Relaxed surfaces of ThSnRh (P-62m)

Miller indices refer to the conventional cell with roughly a = 7.5 Å, c = 4.1 Å. A slab's termination, or an adsorbate's site, needn't be the most stable one. Unless it was free, the lattice is the bulk crystal's, which may come from another functional.

A (11-21) slab (12 Rh, 12 Sn and 12 Th atoms), relaxed in r2SCAN+rVV10 with the first 18 atoms held:
36
Lattice="8.5626 0 0 -1.329 8.4588 0 0 0 25.3255" pbc="T T F"
Rh 4.281 1.669 10.582
Rh 0.984 4.488 10.582
Th 7.198 2.548 10.82
Th 1.4 7.506 10.82
Sn 7.071 5.774 11.272
Sn 4.607 7.881 11.272
Th 3.901 4.562 11.49
Rh 0 0 11.967
Sn 1.805 2.111 11.972
Rh 6.249 3.97 13.353
Rh 2.952 6.79 13.353
Th 4.697 1.349 13.592
Th 0.604 4.849 13.592
Sn 7.904 1.724 14.044
Sn 0.477 8.076 14.044
Th 5.869 6.863 14.261
Rh 1.968 2.302 14.739
Sn 3.774 4.413 14.744
Th 5.199 0.266 8.211
Rh 7.545 2.348 8.193
Th -0.544 5.177 8.211
Rh 1.149 7.818 8.193
Sn 5.032 3.517 8.288
Sn 2.693 5.517 8.288
Th 1.954 2.285 8.781
Sn 7.052 8.247 8.974
Rh 5.191 6.07 9.298
Rh 6.292 0.659 16.029
Rh -0.326 6.318 16.029
Th 6.603 3.645 16.384
Th 2.576 7.089 16.384
Th 0.565 0.66 16.916
Sn 3.733 1.901 16.982
Sn 1.299 3.983 16.982
Rh 4.084 4.775 17.246
Sn 5.779 6.758 17.604

A (10-10) slab (6 Rh, 6 Sn and 6 Th atoms), relaxed in r2SCAN+rVV10 with the first 7 atoms held:
18
Lattice="4.1052 0 0 0 7.5143 0 0 0 27.014" pbc="T T F"
Sn 2.053 6.578 11.075
Rh 0 0 12.696
Sn 2.053 1.872 12.696
Th 0 4.405 12.696
Sn 2.053 6.578 14.318
Rh 2.053 3.757 14.866
Th 0 1.555 15.389
Sn 2.053 2.957 7.702
Rh 2.053 0.181 8.653
Th 0 5.386 8.804
Th 0 1.577 9.941
Rh 2.053 3.845 10.519
Th 0 5.283 16.545
Rh 2.053 0.027 17.171
Sn 2.053 2.791 17.605
Rh 0 3.951 18.8
Th 0 0.589 19.068
Sn 2.053 5.632 19.437

A (20-21) slab (15 Rh, 15 Sn and 15 Th atoms), relaxed in r2SCAN+rVV10 with the first 16 atoms held:
45
Lattice="7.5143 0 0 3.7571 10.4766 0 0 0 27.5344" pbc="T T F"
Sn 5.642 1.609 12.075
Rh 3.757 6.173 12.924
Th 9.717 8.804 12.91
Sn 0.936 0.602 13.345
Th 3.109 3.217 13.349
Rh 7.514 3.217 13.349
Sn 8.45 5.833 13.354
Rh 3.757 0.261 13.774
Th 5.96 8.107 13.789
Sn 5.642 4.826 14.624
Th 5.96 1.545 15.46
Rh 3.757 9.39 15.474
Sn 8.45 3.819 15.895
Th 3.109 6.434 15.899
Rh 7.514 6.434 15.899
Sn 8.45 9.05 15.904
Th 2.138 2.506 7.983
Sn 4.732 4.562 8.013
Sn 4.621 9.923 8.072
Th 6.778 7.307 8.35
Rh 7.39 10.47 8.27
Rh 4.118 7.114 8.473
Th 5.943 1.672 8.725
Rh 7.488 4.11 8.852
Sn 9.477 8.818 9.323
Rh 3.731 2.969 10.334
Th 2.261 5.559 10.287
Th 6.887 10.448 10.825
Rh 11.231 10.443 10.822
Sn 0.944 2.562 10.888
Sn 4.699 7.911 10.883
Rh 7.502 7.488 11.142
Th 5.956 4.895 11.198
Rh 3.774 3.47 16.348
Th 2.246 0.858 16.354
Sn 5.712 8.046 17.321
Rh 7.607 2.189 17.968
Th 5.956 4.754 17.974
Rh 7.609 9.816 18.277
Th 10.604 9.605 18.391
Rh 3.601 6.549 18.451
Sn 8.357 7.053 18.643
Sn 4.731 1.869 18.666
Th 2.175 3.998 18.764
Sn 2.028 0.762 19.725

A (21-31) slab (15 Rh, 15 Sn and 15 Th atoms), relaxed in r2SCAN+rVV10 with the first 18 atoms held:
45
Lattice="8.5626 0 0 0.6392 11.1116 0 0 0 25.4421" pbc="T T F"
Sn 3.774 3.067 10.789
Rh 3.936 5.84 10.793
Rh 1.623 10.031 11.145
Th 4.54 10.942 11.157
Th 0.604 1.947 11.302
Th 8.633 7.552 12.03
Sn 3.278 8.028 12.374
Sn 7.71 10.806 12.381
Rh 8.218 4.57 12.551
Sn 5.742 5.987 12.899
Rh 5.905 8.76 12.903
Rh 2.952 1.839 13.255
Th 5.869 2.75 13.267
Th 2.572 4.867 13.412
Th 2.039 10.472 14.14
Sn 0.477 2.615 14.491
Sn 5.246 10.948 14.483
Rh 1.623 7.49 14.661
Th 4.691 1.651 8.024
Sn 7.876 2.101 7.993
Sn 3.655 4.8 8.194
Sn 1.673 0.034 8.451
Rh 4.852 10.075 8.642
Rh 1.796 2.669 8.984
Th 2.603 7.997 9.08
Th 7.86 10.153 9.246
Rh 8.342 7.26 9.43
Th 6.684 4.637 9.863
Sn 1.321 5.098 10.136
Sn 5.734 7.852 10.117
Rh 6.242 1.69 10.407
Sn 7.729 8.927 14.883
Rh 7.246 0.577 14.979
Rh 4.914 4.728 15.278
Th 7.819 5.606 15.488
Th 4.529 7.746 15.56
Th 3.293 2.287 16.248
Rh 3.53 10.372 16.551
Sn 6.532 2.753 16.762
Sn 2.508 5.563 16.751
Rh 0.75 3.559 16.86
Sn 0.413 0.753 17.318
Rh 7.037 8.091 17.307
Th 1.203 8.576 17.316
Th 6.463 10.642 17.488
